Relaxed structures: Pm-3m Ti3AlN(100) on P63/mmc Ru(10-10)

2 cells of Ti3AlN(100) on 3 of Ru(10-10), with [010] along [0001]; the film is strained by +3.8% and −1.5% in the plane and −0.8% along its normal. The learned potential PET-MAD placed the film on the substrate, for up to three pairs of terminations. DFT then relaxed up to 6 Å on each side of the interface, with the rest of the substrate held and the rest of the film rigid, and the same atoms of each slab alone.

The interface (6 Al, 6 N, 30 Ru and 18 Ti atoms), relaxed in r2SCAN+rVV10:
60
Lattice="0 4.2669 0 -8.0975 0 0 0 0 35.84" pbc="T T F"
Ru -8.097 3.196 6.899
Ru -5.397 3.196 6.899
Ru -2.698 3.196 6.899
Ru -6.746 1.063 7.561
Ru -4.047 1.063 7.561
Ru -1.348 1.063 7.561
Ru -6.749 3.199 9.085
Ru -4.05 3.199 9.085
Ru -1.35 3.199 9.085
Ru -5.399 1.065 9.854
Ru -2.699 1.065 9.854
Ru 0 1.065 9.854
Ru -5.399 3.2 11.439
Ru -2.7 3.2 11.439
Ru -0.001 3.2 11.439
Ru -6.763 1.066 12.188
Ru -4.036 1.066 12.196
Ru -1.351 1.066 12.222
Ru -6.78 3.199 13.733
Ru -4.02 3.2 13.741
Ru -1.352 3.199 13.836
Ru -5.399 1.066 14.433
Ru -2.69 1.066 14.604
Ru -0.016 1.066 14.591
Ru -5.412 3.198 15.964
Ru -2.705 3.2 16.136
Ru -0.005 3.2 16.12
Ru -6.661 1.063 16.738
Ru -4.14 1.064 16.752
Ru -1.342 1.069 17.013
Ti -5.202 3.208 18.48
Ti -1.359 3.212 18.636
Al -7.537 1.084 18.915
Al -3.216 1.081 18.931
N -5.375 3.215 20.634
Ti -7.387 3.214 20.749
N -1.321 3.216 20.737
Ti -5.37 1.08 20.777
Ti -1.308 1.082 20.85
Ti -3.347 3.213 20.799
Al -7.381 1.082 22.787
Al -3.36 1.082 22.788
Ti -5.395 3.215 22.757
Ti -1.301 3.215 22.789
Ti -5.368 1.085 24.801
Ti -1.319 1.085 24.801
Ti -7.398 3.213 24.799
N -5.373 3.219 24.803
Ti -3.349 3.213 24.799
N -1.324 3.219 24.803
Al -7.393 1.085 26.838
Al -3.344 1.085 26.838
Ti -5.371 3.218 26.83
Ti -1.322 3.218 26.83
Ti -5.37 1.082 28.676
Ti -1.321 1.082 28.676
Ti -7.395 3.217 28.675
Ti -3.346 3.217 28.675
N -5.369 3.214 29.003
N -1.32 3.214 29.003

The strained slab of Pm-3m Ti3AlN(100) alone (6 Al, 6 N and 18 Ti atoms), relaxed in r2SCAN+rVV10:
30
Lattice="0 4.2669 0 -8.0975 0 0 0 0 24" pbc="T T F"
Al -7.402 1.08 6.917
Al -3.354 1.08 6.917
Ti -5.377 3.213 6.866
Ti -1.33 3.213 6.866
N -5.379 3.214 8.847
N -1.33 3.214 8.846
Ti -5.378 1.081 8.944
Ti -1.329 1.081 8.945
Ti -7.403 3.213 8.885
Ti -3.354 3.213 8.887
Al -7.403 1.081 10.903
Al -3.354 1.081 10.903
Ti -5.379 3.214 10.887
Ti -1.328 3.214 10.887
Ti -5.376 1.083 12.92
Ti -1.327 1.083 12.92
Ti -7.406 3.211 12.917
N -5.38 3.216 12.922
Ti -3.357 3.211 12.917
N -1.332 3.216 12.922
Ti -5.378 3.216 14.948
Ti -1.33 3.216 14.948
Al -7.401 1.082 14.957
Al -3.352 1.082 14.957
Ti -5.378 1.079 16.794
Ti -1.329 1.079 16.794
Ti -7.403 3.215 16.794
Ti -3.354 3.215 16.794
N -5.376 3.212 17.122
N -1.328 3.212 17.122

The interface (6 Al, 6 N, 30 Ru and 18 Ti atoms), relaxed in r2SCAN+rVV10:
60
Lattice="0 4.2669 0 -8.0975 0 0 0 0 35.84" pbc="T T F"
Ru -8.097 3.196 6.791
Ru -5.397 3.196 6.791
Ru -2.698 3.196 6.791
Ru -6.746 1.063 7.452
Ru -4.047 1.063 7.452
Ru -1.348 1.063 7.452
Ru -6.749 3.199 8.976
Ru -4.05 3.199 8.976
Ru -1.35 3.199 8.976
Ru -5.399 1.065 9.746
Ru -2.699 1.065 9.746
Ru 0 1.065 9.746
Ru -5.399 3.2 11.33
Ru -2.7 3.2 11.33
Ru -0.001 3.2 11.33
Ru -6.743 1.066 12.095
Ru -4.049 1.066 12.117
Ru -1.356 1.066 12.094
Ru -6.714 3.2 13.627
Ru -1.386 3.2 13.627
Ru -4.05 3.2 13.716
Ru -0.001 1.066 14.341
Ru -5.397 1.066 14.452
Ru -2.702 1.066 14.453
Ru -0.001 3.2 15.918
Ru -5.393 3.2 15.983
Ru -2.706 3.2 15.984
Ru -6.808 1.067 16.709
Ru -1.291 1.067 16.71
Ru -4.05 1.066 16.893
Ti -0.003 3.204 18.373
Ti -4.052 3.205 18.54
Ti -6.024 1.071 18.847
Ti -2.08 1.071 18.846
N -6.059 3.204 19.089
N -2.046 3.204 19.089
Al -0.003 1.07 21.025
Ti -6.105 3.204 21.023
Ti -1.998 3.203 21.023
Al -4.052 1.07 21.052
Ti -6.097 1.07 23.068
Ti -2.006 1.07 23.068
N -6.073 3.204 23.066
Ti -4.053 3.203 23.062
N -2.033 3.204 23.066
Ti -0.004 3.203 23.081
Al -4.053 1.071 25.08
Al -0.004 1.071 25.08
Ti -6.076 3.203 25.102
Ti -2.027 3.203 25.102
Ti -6.076 1.07 27.092
Ti -2.028 1.07 27.092
N -6.082 3.204 27.134
Ti -4.059 3.2 27.135
N -2.034 3.204 27.134
Ti -0.01 3.2 27.135
Al -4.054 1.07 29.049
Al -0.005 1.07 29.049
Ti -6.079 3.201 29.118
Ti -2.03 3.201 29.118

The strained slab of Pm-3m Ti3AlN(100) alone (6 Al, 6 N and 18 Ti atoms), relaxed in r2SCAN+rVV10:
30
Lattice="0 4.2669 0 -8.0975 0 0 0 0 24" pbc="T T F"
N -6.078 3.202 6.882
N -2.03 3.202 6.882
Ti -6.079 1.069 7.218
Ti -2.031 1.069 7.218
Ti -4.054 3.203 7.186
Ti -0.006 3.203 7.171
Al -4.055 1.07 9.04
Al -0.006 1.07 9.037
Ti -6.086 3.203 9.052
Ti -2.023 3.203 9.052
Ti -6.08 1.07 11.067
Ti -2.027 1.07 11.067
N -6.081 3.204 11.072
Ti -4.056 3.203 11.064
N -2.032 3.204 11.072
Ti -0.007 3.203 11.072
Al -4.055 1.07 13.082
Al -0.007 1.07 13.082
Ti -6.078 3.202 13.104
Ti -2.029 3.202 13.104
Ti -6.079 1.069 15.094
Ti -2.03 1.069 15.094
N -6.085 3.203 15.136
Ti -4.061 3.2 15.137
N -2.036 3.203 15.136
Ti -0.012 3.2 15.137
Al -4.056 1.07 17.051
Al -0.007 1.07 17.051
Ti -6.081 3.2 17.12
Ti -2.033 3.2 17.12
